Relaxed structures from a DFT study of a 5-layer stack of MoS2 in AbA BcB AbA BcB CbC stacking; sites lettered from the bottom, anions in capitals

They can include metastable forms, forms that only their symmetry keeps from distorting, and reference structures, such as a clean host or a free molecule. Many lattices were held, and may come from another functional.

A free-standing sheet (5 Mo and 10 S atoms), relaxed in r2SCAN+rVV10:
15
Lattice="2.7463 -1.5856 0 2.7463 1.5856 0 0 0 43" pbc="T T F"
S 0 0 7.512
Mo 1.831 0 9.07
S 0 0 10.629
S 1.831 0 13.729
Mo 3.662 0 15.288
S 1.831 0 16.846
S 0 0 19.938
Mo 1.831 0 21.496
S 0 0 23.055
S 1.831 0 26.146
Mo 3.662 0 27.704
S 1.831 0 29.264
S 3.662 0 32.382
Mo 1.831 0 33.941
S 3.662 0 35.499

A free-standing sheet (5 Mo and 10 S atoms), relaxed in rev-vdW-DF2:
15
Lattice="2.7394 -1.5816 0 2.7394 1.5816 0 0 0 43" pbc="T T F"
S 0 0 7.601
Mo 1.826 0 9.172
S 0 0 10.744
S 1.826 0 13.762
Mo 3.653 0 15.334
S 1.826 0 16.906
S 0 0 19.923
Mo 1.826 0 21.495
S 0 0 23.067
S 1.826 0 26.084
Mo 3.653 0 27.656
S 1.826 0 29.229
S 3.653 0 32.27
Mo 1.826 0 33.843
S 3.653 0 35.414

A free-standing sheet (5 Mo and 10 S atoms), relaxed in optB86b-vdW:
15
Lattice="2.7376 -1.5805 0 2.7376 1.5805 0 0 0 43" pbc="T T F"
S 0 0 7.563
Mo 1.825 0 9.134
S 0 0 10.707
S 1.825 0 13.742
Mo 3.65 0 15.314
S 1.825 0 16.887
S 0 0 19.923
Mo 1.825 0 21.495
S 0 0 23.068
S 1.825 0 26.103
Mo 3.65 0 27.675
S 1.825 0 29.249
S 3.65 0 32.308
Mo 1.825 0 33.881
S 3.65 0 35.452

A free-standing sheet (5 Mo and 10 S atoms), relaxed in LDA:
15
Lattice="2.7023 -1.5602 0 2.7023 1.5602 0 0 0 43" pbc="T T F"
S 0 0 7.913
Mo 1.802 0 9.469
S 0 0 11.028
S 1.802 0 13.921
Mo 3.603 0 15.479
S 1.802 0 17.037
S 0 0 19.935
Mo 1.802 0 21.493
S 0 0 23.052
S 1.802 0 25.95
Mo 3.603 0 27.507
S 1.802 0 29.067
S 3.603 0 31.992
Mo 1.802 0 33.551
S 3.603 0 35.108
